Relaxed structures: Cmcm Hf3AlN(001) on R3m BaTiO3(11-20)

5 cells of Hf3AlN(001) on 4 of BaTiO3(11-20), with [5-10] along [1-100]; the film is strained by +0.0% and −2.9% in the plane and +1.7% along its normal. The learned potential PET-MAD placed the film on the substrate, for up to three pairs of terminations. DFT then relaxed up to 6 Å on each side of the interface, with the rest of the substrate held and the rest of the film rigid, and the same atoms of each slab alone.

The interface (15 Al, 28 Ba, 45 Hf, 15 N, 84 O and 28 Ti atoms), relaxed in r2SCAN+rVV10:
215
Lattice="-7.9878 5.6645 0 -8.0184 -5.6645 0 0 0 46.08" pbc="T T F"
O -10.045 -1.433 6.841
O -6.043 -1.433 6.841
O -2.042 -1.433 6.841
O -6.028 4.232 6.841
Ba -12.024 -0.022 7.873
Ba -8.023 -0.022 7.873
Ba -4.021 -0.022 7.873
Ba -8.007 5.642 7.873
O -8.06 -2.998 8.016
O -12.046 2.667 8.016
O -8.044 2.667 8.016
O -4.043 2.667 8.016
Ti -10.016 -2.634 8.096
Ti -6.014 -2.634 8.096
Ti -10 3.031 8.096
Ti -5.999 3.031 8.096
O -14.049 1.244 9.357
O -10.047 1.244 9.357
O -6.046 1.244 9.357
O -2.044 1.244 9.357
O -10.05 -1.506 9.507
O -6.048 -1.506 9.507
O -10.034 4.158 9.507
O -6.033 4.158 9.507
O -12.081 -0.052 10.818
O -8.079 -0.052 10.818
O -4.078 -0.052 10.818
O -0.076 -0.052 10.818
Ti -13.948 0.079 10.815
Ti -9.947 0.079 10.815
Ti -5.945 0.079 10.815
Ti -1.944 0.079 10.815
Ba -8.014 -2.841 10.871
Ba -12 2.823 10.871
Ba -7.998 2.823 10.871
Ba -3.997 2.823 10.871
O -14.045 1.338 12.236
O -10.043 1.338 12.236
O -6.042 1.338 12.236
O -2.04 1.338 12.236
O -10.051 -1.495 12.271
O -6.049 -1.495 12.271
O -10.036 4.17 12.271
O -6.034 4.17 12.271
O -8.079 -2.893 13.667
Ti -9.973 -2.778 13.667
Ti -5.972 -2.778 13.667
Ba -12.007 -0.004 13.667
Ba -8.006 -0.004 13.667
Ba -4.004 -0.004 13.667
O -12.065 2.771 13.667
O -8.064 2.771 13.667
O -4.062 2.771 13.667
Ti -9.958 2.886 13.667
Ti -5.956 2.886 13.667
Ba -7.99 5.661 13.667
O -10.051 -1.495 15.063
O -6.049 -1.495 15.063
O -14.045 1.338 15.098
O -10.043 1.338 15.098
O -6.042 1.338 15.098
O -2.04 1.338 15.098
O -10.036 4.17 15.063
O -6.034 4.17 15.063
Ba -8.013 -2.836 16.494
O -12.073 -0.061 16.494
O -8.071 -0.061 16.494
O -4.07 -0.061 16.494
Ti -13.967 0.054 16.494
Ti -9.966 0.054 16.494
Ti -5.964 0.054 16.494
Ti -1.962 0.054 16.494
Ba -12 2.829 16.494
Ba -7.998 2.829 16.494
Ba -3.997 2.829 16.494
O -8.056 5.604 16.494
O -10.051 -1.495 17.925
O -6.049 -1.495 17.925
O -14.045 1.338 17.889
O -10.043 1.338 17.889
O -6.042 1.338 17.889
O -2.04 1.338 17.889
O -10.036 4.17 17.925
O -6.034 4.17 17.925
O -8.079 -2.893 19.32
Ti -9.973 -2.778 19.32
Ti -5.972 -2.778 19.32
Ba -12.007 -0.004 19.32
Ba -8.006 -0.004 19.32
Ba -4.004 -0.004 19.32
O -12.065 2.771 19.32
O -8.064 2.771 19.32
O -4.062 2.771 19.32
Ti -9.958 2.886 19.32
Ti -5.956 2.886 19.32
Ba -7.99 5.661 19.32
O -10.04 -1.457 20.779
O -6.019 -1.469 20.798
O -14.034 1.391 20.833
O -10.027 1.372 20.812
O -6.025 1.358 20.825
O -2.03 1.383 20.819
O -9.992 4.231 20.771
O -6.018 4.234 20.774
Ba -11.974 2.803 22.048
Ba -8 2.796 22.038
Ba -4.041 2.803 22.029
Ba -8.012 -2.856 22.127
Ti -14.028 0.007 22.099
Ti -10.024 0 22.116
Ti -6.033 -0.013 22.131
Ti -2.01 0.007 22.096
O -8.019 -0.122 22.239
O -12.051 -0.038 22.245
O -4.009 -0.087 22.251
O -0.016 0.005 22.263
O -9.886 1.369 23.645
O -10.156 -1.419 23.702
O -6.074 1.355 23.654
O -2.104 1.432 23.687
O -9.9 4.212 23.688
O -6.088 4.194 23.68
O -13.951 1.446 23.784
O -6.018 -1.419 23.853
Ti -9.794 2.809 24.832
Ti -6.122 2.793 24.832
Ti -10.38 -2.807 24.86
Ti -5.475 -2.828 24.924
Ba -3.917 -0.046 24.948
Ba -8.071 -0.234 25.011
Ba -12.139 -0.088 25.006
Ba -8.009 -5.468 25.063
O -7.954 2.42 25.337
O -11.595 2.459 25.327
O -4.282 2.509 25.294
O -8.777 -2.937 25.678
O -9.635 4.046 26.609
O -6.193 4.041 26.598
O -10.91 -1.641 26.746
O -4.902 -1.642 26.788
Hf -7.901 2.731 27.516
Hf -4.599 2.707 27.543
Hf -11.183 2.701 27.56
Hf -9.438 -2.974 27.686
Hf -6.316 -3.018 27.686
N -3.062 1.194 27.83
N -9.495 1.263 27.815
N -6.286 1.269 27.794
N -7.893 -4.512 27.92
N -12.696 1.167 27.88
Hf -14.273 -0.301 28.31
Hf -1.521 -0.286 28.325
Hf -11.001 -0.241 28.356
Hf -4.769 -0.23 28.367
Hf -7.88 -0.127 28.529
Hf -7.9 -4.051 30.231
Al -12.653 -1.661 30.16
Al -9.461 -1.685 30.221
Al -6.306 -1.687 30.213
Al -3.13 -1.662 30.163
Hf -12.681 1.647 30.21
Hf -9.48 1.711 30.199
Hf -6.283 1.721 30.193
Hf -3.08 1.655 30.2
Al -7.882 4.014 30.161
Hf -14.285 -0.301 32.063
Hf -11.082 -0.286 32.074
Hf -7.884 -0.283 32.08
Hf -4.691 -0.284 32.074
Hf -1.491 -0.302 32.069
N -7.899 -4.48 32.427
N -12.686 1.185 32.427
N -9.485 1.185 32.427
N -6.283 1.185 32.427
N -3.082 1.185 32.427
Hf -9.498 -3.01 32.753
Hf -6.297 -3.01 32.753
Hf -11.084 2.654 32.753
Hf -7.883 2.654 32.753
Hf -4.681 2.654 32.753
Hf -7.9 -4.9 34.664
Al -11.089 -1.605 34.653
Al -7.888 -1.605 34.653
Al -4.687 -1.605 34.653
Hf -12.687 0.765 34.664
Hf -9.486 0.765 34.664
Hf -6.284 0.765 34.664
Hf -3.083 0.765 34.664
Al -9.473 4.059 34.653
Al -6.272 4.059 34.653
Hf -9.496 -2.998 36.557
Hf -6.295 -2.998 36.557
Hf -11.082 2.667 36.557
Hf -7.88 2.667 36.557
Hf -4.679 2.667 36.557
N -7.899 -4.466 36.866
N -12.686 1.198 36.866
N -9.484 1.198 36.866
N -6.283 1.198 36.866
N -3.082 1.198 36.866
Hf -14.29 -0.286 37.249
Hf -11.088 -0.286 37.249
Hf -7.887 -0.286 37.249
Hf -4.686 -0.286 37.249
Hf -1.485 -0.286 37.249
Hf -7.9 -4.007 39.027
Hf -12.687 1.657 39.027
Hf -9.486 1.657 39.027
Hf -6.284 1.657 39.027
Hf -3.083 1.657 39.027
Al -12.697 -1.601 39.265
Al -9.495 -1.601 39.265
Al -6.294 -1.601 39.265
Al -3.093 -1.601 39.265
Al -7.88 4.063 39.265

The strained slab of Cmcm Hf3AlN(001) alone (15 Al, 45 Hf and 15 N atoms), relaxed in r2SCAN+rVV10:
75
Lattice="-7.9878 5.6645 0 -8.0184 -5.6645 0 0 0 25.6" pbc="T T F"
Hf -9.49 -2.974 7
Hf -6.289 -2.974 7
Hf -11.076 2.691 7
Hf -7.875 2.691 7
Hf -4.673 2.691 7
N -7.892 -4.425 7.162
N -12.679 1.24 7.162
N -9.478 1.24 7.162
N -6.276 1.24 7.162
N -3.075 1.24 7.162
Hf -14.282 -0.245 7.618
Hf -11.081 -0.245 7.618
Hf -7.88 -0.245 7.618
Hf -4.679 -0.245 7.618
Hf -1.477 -0.245 7.618
Hf -7.89 -4.026 9.513
Al -12.685 -1.659 9.504
Al -9.483 -1.659 9.504
Al -6.282 -1.659 9.504
Al -3.081 -1.659 9.504
Hf -12.676 1.639 9.513
Hf -9.475 1.639 9.513
Hf -6.274 1.639 9.513
Hf -3.073 1.639 9.513
Al -7.867 4.005 9.504
Hf -14.282 -0.296 11.407
Hf -11.081 -0.296 11.407
Hf -7.879 -0.296 11.407
Hf -4.678 -0.296 11.407
Hf -1.477 -0.296 11.407
N -7.892 -4.485 11.749
N -12.679 1.18 11.749
N -9.477 1.18 11.749
N -6.276 1.18 11.749
N -3.075 1.18 11.749
Hf -9.491 -3.015 12.075
Hf -6.29 -3.015 12.075
Hf -11.077 2.649 12.075
Hf -7.875 2.649 12.075
Hf -4.674 2.649 12.075
Hf -7.893 -4.905 13.986
Al -11.082 -1.61 13.975
Al -7.881 -1.61 13.975
Al -4.679 -1.61 13.975
Hf -12.68 0.76 13.986
Hf -9.478 0.76 13.986
Hf -6.277 0.76 13.986
Hf -3.076 0.76 13.986
Al -9.466 4.054 13.975
Al -6.265 4.054 13.975
Hf -9.489 -3.003 15.88
Hf -6.288 -3.003 15.88
Hf -11.075 2.662 15.88
Hf -7.873 2.662 15.88
Hf -4.672 2.662 15.88
N -7.892 -4.471 16.188
N -12.679 1.193 16.188
N -9.477 1.193 16.188
N -6.276 1.193 16.188
N -3.075 1.193 16.188
Hf -14.283 -0.292 16.572
Hf -11.081 -0.292 16.572
Hf -7.88 -0.292 16.572
Hf -4.679 -0.292 16.572
Hf -1.478 -0.292 16.572
Hf -7.893 -4.012 18.349
Hf -12.68 1.652 18.349
Hf -9.478 1.652 18.349
Hf -6.277 1.652 18.349
Hf -3.076 1.652 18.349
Al -12.69 -1.606 18.587
Al -9.488 -1.606 18.587
Al -6.287 -1.606 18.587
Al -3.086 -1.607 18.587
Al -7.872 4.058 18.587

The interface (15 Al, 28 Ba, 45 Hf, 15 N, 84 O and 28 Ti atoms), relaxed in r2SCAN+rVV10:
215
Lattice="-7.9878 5.6645 0 -8.0184 -5.6645 0 0 0 46.08" pbc="T T F"
O -10.045 -1.433 6.666
O -6.043 -1.433 6.666
O -2.042 -1.433 6.666
O -6.028 4.232 6.666
Ba -12.024 -0.022 7.698
Ba -8.023 -0.022 7.698
Ba -4.021 -0.022 7.698
Ba -8.007 5.642 7.698
O -8.06 -2.998 7.841
O -12.046 2.667 7.841
O -8.044 2.667 7.841
O -4.043 2.667 7.841
Ti -10.016 -2.634 7.921
Ti -6.014 -2.634 7.921
Ti -10 3.031 7.921
Ti -5.999 3.031 7.921
O -14.049 1.244 9.182
O -10.047 1.244 9.182
O -6.046 1.244 9.182
O -2.044 1.244 9.182
O -10.05 -1.506 9.333
O -6.048 -1.506 9.333
O -10.034 4.158 9.333
O -6.033 4.158 9.333
O -12.081 -0.052 10.643
O -8.079 -0.052 10.643
O -4.078 -0.052 10.643
O -0.076 -0.052 10.643
Ti -13.948 0.079 10.64
Ti -9.947 0.079 10.64
Ti -5.945 0.079 10.64
Ti -1.944 0.079 10.64
Ba -8.014 -2.841 10.696
Ba -12 2.823 10.696
Ba -7.998 2.823 10.696
Ba -3.997 2.823 10.696
O -10.051 -1.495 12.096
O -6.049 -1.495 12.096
O -14.045 1.338 12.061
O -10.043 1.338 12.061
O -6.042 1.338 12.061
O -2.04 1.338 12.061
O -10.036 4.17 12.096
O -6.034 4.17 12.096
O -8.079 -2.893 13.492
Ti -9.973 -2.778 13.492
Ti -5.972 -2.778 13.492
Ba -12.007 -0.004 13.492
Ba -8.006 -0.004 13.492
Ba -4.004 -0.004 13.492
O -12.065 2.771 13.492
O -8.064 2.771 13.492
O -4.062 2.771 13.492
Ti -9.958 2.886 13.492
Ti -5.956 2.886 13.492
Ba -7.99 5.661 13.492
O -10.051 -1.495 14.888
O -6.049 -1.495 14.888
O -14.045 1.338 14.923
O -10.043 1.338 14.923
O -6.042 1.338 14.923
O -2.04 1.338 14.923
O -10.036 4.17 14.888
O -6.034 4.17 14.888
Ba -8.013 -2.836 16.319
O -12.073 -0.061 16.319
O -8.071 -0.061 16.319
O -4.07 -0.061 16.319
Ti -13.967 0.054 16.319
Ti -9.966 0.054 16.319
Ti -5.964 0.054 16.319
Ti -1.962 0.054 16.319
Ba -12 2.829 16.319
Ba -7.998 2.829 16.319
Ba -3.997 2.829 16.319
O -8.056 5.604 16.319
O -10.051 -1.495 17.75
O -6.049 -1.495 17.75
O -14.045 1.338 17.715
O -10.043 1.338 17.715
O -6.042 1.338 17.715
O -2.04 1.338 17.715
O -10.036 4.17 17.75
O -6.034 4.17 17.75
O -8.079 -2.893 19.146
Ti -9.973 -2.778 19.146
Ti -5.972 -2.778 19.146
Ba -12.007 -0.004 19.146
Ba -8.006 -0.004 19.146
Ba -4.004 -0.004 19.146
O -12.065 2.771 19.146
O -8.064 2.771 19.146
O -4.062 2.771 19.146
Ti -9.958 2.886 19.146
Ti -5.956 2.886 19.146
Ba -7.99 5.661 19.146
O -10.03 -1.442 20.571
O -6.028 -1.441 20.572
O -14.022 1.373 20.641
O -10.025 1.376 20.641
O -6.03 1.377 20.643
O -2.033 1.374 20.643
O -10.018 4.212 20.592
O -6.012 4.211 20.591
Ba -8.025 -2.87 21.899
Ti -14.015 -0.003 21.936
Ti -10.02 -0.012 21.926
Ti -6.043 -0.012 21.927
Ti -2.045 -0.002 21.937
Ba -12.007 2.791 21.929
Ba -4.018 2.791 21.931
O -12.018 -0.051 22.036
O -8.021 -0.052 22.023
O -4.026 -0.049 22.038
Ba -8.013 2.793 21.96
O -8.008 5.626 22.031
O -10.047 -1.524 23.36
O -6.006 -1.523 23.363
O -13.976 1.278 23.534
O -2.066 1.276 23.539
O -9.979 4.159 23.462
O -6.05 4.158 23.462
O -9.977 1.315 23.564
O -6.072 1.315 23.57
Ti -9.97 -2.813 24.635
Ti -6.059 -2.811 24.638
O -8.033 -2.949 24.655
Ti -10.106 2.831 24.717
Ti -5.919 2.83 24.719
Ba -7.998 5.654 24.731
Ba -11.972 -0.066 24.849
O -11.992 2.771 24.825
O -4.054 2.77 24.827
Ba -8.025 -0.06 24.885
Ba -4.071 -0.061 24.851
O -8.033 2.804 25.119
O -9.962 -1.589 26.099
O -6.111 -1.587 26.102
O -6.092 3.949 26.351
O -9.973 3.95 26.356
Hf -8.034 3.21 27.179
Hf -9.692 -2.242 27.939
Hf -6.409 -2.243 27.938
Al -9.646 0.943 27.929
Al -6.428 0.944 27.932
Hf -11.174 3.334 27.92
Hf -4.898 3.341 27.924
Al -8.059 -4.638 28.01
Al -12.929 1.001 27.981
Al -3.167 1.008 27.993
Hf -14.485 -0.424 29.894
Hf -11.27 -0.406 29.855
Hf -8.045 -0.423 29.884
Hf -4.82 -0.41 29.86
Hf -1.607 -0.425 29.893
N -12.871 -1.89 30.177
N -9.655 -1.87 30.234
N -6.442 -1.872 30.234
N -3.225 -1.892 30.175
N -8.033 3.795 30.306
Hf -11.255 -3.325 30.535
Hf -8.052 -3.335 30.547
Hf -4.846 -3.328 30.529
Hf -9.601 2.328 30.456
Hf -6.468 2.329 30.457
Hf -12.846 -1.436 32.44
Hf -3.245 -1.439 32.44
Al -14.435 0.919 32.441
Al -11.228 0.932 32.423
Al -8.038 0.934 32.423
Al -4.849 0.93 32.424
Al -1.643 0.918 32.441
Hf -9.651 -1.421 32.451
Hf -6.44 -1.423 32.451
Hf -8.031 4.232 32.483
Hf -11.251 -3.363 34.354
Hf -8.05 -3.363 34.354
Hf -4.848 -3.363 34.354
Hf -9.635 2.301 34.354
Hf -6.434 2.301 34.354
N -12.851 -1.893 34.683
N -9.65 -1.893 34.683
N -6.448 -1.893 34.683
N -3.247 -1.893 34.683
N -8.034 3.772 34.683
Hf -14.45 -0.421 35.003
Hf -11.248 -0.421 35.003
Hf -8.047 -0.421 35.003
Hf -4.846 -0.421 35.003
Hf -1.645 -0.421 35.003
Al -8.062 -4.708 36.926
Hf -9.651 -2.308 36.923
Hf -6.449 -2.308 36.923
Al -12.849 0.957 36.926
Al -9.648 0.957 36.926
Al -6.447 0.957 36.926
Al -3.245 0.957 36.926
Hf -11.236 3.356 36.923
Hf -8.035 3.357 36.923
Hf -4.834 3.357 36.923
Hf -14.446 -0.447 38.844
Hf -11.245 -0.447 38.844
Hf -8.043 -0.447 38.844
Hf -4.842 -0.447 38.844
Hf -1.641 -0.447 38.844
N -12.846 -1.941 39.282
N -9.644 -1.941 39.282
N -6.443 -1.941 39.282
N -3.242 -1.941 39.282
N -8.028 3.724 39.282
Hf -8.046 -3.384 39.412
Hf -4.845 -3.384 39.412
Hf -9.631 2.28 39.412
Hf -6.43 2.28 39.412
Hf -3.229 2.28 39.412

The strained slab of Cmcm Hf3AlN(001) alone (15 Al, 45 Hf and 15 N atoms), relaxed in r2SCAN+rVV10:
75
Lattice="-7.9878 5.6645 0 -8.0184 -5.6645 0 0 0 25.6" pbc="T T F"
Al -8.055 -4.638 7.034
Al -12.842 1.026 7.034
Al -9.64 1.026 7.034
Al -6.439 1.026 7.034
Al -3.238 1.026 7.034
Hf -9.651 -2.25 7.259
Hf -6.45 -2.25 7.259
Hf -3.249 -2.25 7.259
Hf -8.036 3.415 7.259
Hf -4.834 3.415 7.259
Hf -14.447 -0.333 9.024
Hf -11.246 -0.333 9.024
Hf -8.045 -0.333 9.024
Hf -4.843 -0.333 9.024
Hf -1.642 -0.333 9.024
N -12.85 -1.834 9.403
N -9.648 -1.834 9.403
N -6.447 -1.834 9.403
N -3.246 -1.834 9.403
N -8.033 3.831 9.403
Hf -11.252 -3.304 9.74
Hf -8.05 -3.304 9.74
Hf -4.849 -3.304 9.74
Hf -9.636 2.361 9.74
Hf -6.434 2.361 9.74
Hf -12.847 -1.397 11.617
Hf -9.646 -1.397 11.617
Hf -6.445 -1.397 11.617
Hf -3.244 -1.397 11.617
Al -14.441 0.955 11.622
Al -11.24 0.955 11.622
Al -8.038 0.955 11.622
Al -4.837 0.955 11.622
Al -1.636 0.955 11.622
Hf -8.03 4.267 11.617
Hf -11.251 -3.306 13.527
Hf -8.049 -3.306 13.527
Hf -4.848 -3.306 13.527
Hf -9.635 2.358 13.527
Hf -6.433 2.358 13.527
N -12.851 -1.836 13.856
N -9.649 -1.836 13.856
N -6.448 -1.836 13.856
N -3.247 -1.836 13.856
N -8.033 3.829 13.856
Hf -14.449 -0.364 14.176
Hf -11.248 -0.364 14.176
Hf -8.047 -0.364 14.176
Hf -4.846 -0.364 14.176
Hf -1.644 -0.364 14.176
Al -8.062 -4.651 16.099
Hf -9.65 -2.251 16.096
Hf -6.449 -2.251 16.096
Hf -3.248 -2.251 16.096
Al -12.849 1.014 16.099
Al -9.648 1.014 16.099
Al -6.446 1.014 16.099
Al -3.245 1.014 16.099
Hf -8.034 3.414 16.096
Hf -4.833 3.414 16.096
Hf -14.446 -0.39 18.017
Hf -11.244 -0.39 18.017
Hf -8.043 -0.39 18.017
Hf -4.842 -0.39 18.017
Hf -1.641 -0.39 18.017
N -12.845 -1.883 18.455
N -9.644 -1.883 18.455
N -6.443 -1.883 18.455
N -3.242 -1.883 18.455
N -8.028 3.781 18.455
Hf -11.247 -3.327 18.585
Hf -8.046 -3.327 18.585
Hf -4.844 -3.327 18.585
Hf -9.631 2.337 18.585
Hf -6.43 2.337 18.585
